Relaxed surfaces of BSe (C2/m)

Miller indices refer to the conventional cell with roughly a = 14.5 Å, b = 3.2 Å, c = 8.6 Å, beta = 109.5°. A slab's termination, or an adsorbate's site, needn't be the most stable one. Unless it was free, the lattice is the bulk crystal's, which may come from another functional.

A (20-1) slab (12 B and 12 Se atoms), relaxed in r2SCAN+rVV10:
24
Lattice="3.2196 0 0 1.6098 9.2065 0 0 0 23.9432" pbc="T T F"
Se 3.22 4.189 6.781
Se 1.61 1.292 7.189
Se 1.61 7.089 7.216
B 1.61 3.292 7.725
B 3.22 5.942 7.866
B 3.22 0.802 8.407
B 1.61 8.39 8.875
B 1.61 3.253 9.412
B 3.22 5.898 9.554
Se 3.22 2.106 10.063
Se 3.22 7.898 10.093
Se 1.61 5.002 10.497
Se 1.61 0.748 13.446
Se 3.22 3.645 13.88
Se 1.61 7.06 13.85
B 1.61 9.059 14.389
B 1.61 2.498 14.531
B 3.22 6.567 15.068
B 3.22 4.949 15.536
B 1.61 9.016 16.077
B 1.61 2.459 16.219
Se 3.22 7.868 16.727
Se 1.61 4.459 16.754
Se 3.22 1.562 17.162

A (20-1) slab (18 B and 18 Se atoms), relaxed in r2SCAN+rVV10 with the first 12 atoms held:
36
Lattice="3.2196 0 0 1.6098 9.2065 0 0 0 30.3236" pbc="T T F"
Se 1.61 0.74 13.33
Se 1.61 7.061 13.732
Se 3.22 3.63 13.756
B 1.61 9.052 14.252
B 1.61 2.49 14.39
B 3.22 6.566 14.933
B 3.22 4.936 15.391
B 1.61 9.012 15.934
B 1.61 2.449 16.071
Se 1.61 4.441 16.592
Se 3.22 7.872 16.568
Se 3.22 1.555 16.993
Se 3.219 4.186 6.667
Se 1.609 1.29 7.078
Se 1.609 7.087 7.103
B 1.609 3.29 7.613
B 3.219 5.94 7.753
B 3.219 0.8 8.296
B 1.609 8.388 8.764
B 1.609 3.252 9.301
B 3.219 5.896 9.442
Se 3.219 2.105 9.952
Se 3.218 7.896 9.982
Se 1.609 5.002 10.386
Se 1.611 6.5 19.938
Se 3.221 3.606 20.342
Se 1.611 0.19 20.372
B 3.22 5.606 20.882
B 1.611 8.25 21.022
B 1.611 3.114 21.56
B 1.611 1.495 22.028
B 3.22 5.562 22.57
B 1.611 8.211 22.711
Se 3.22 1.006 23.246
Se 1.611 4.415 23.221
Se 3.22 7.316 23.656
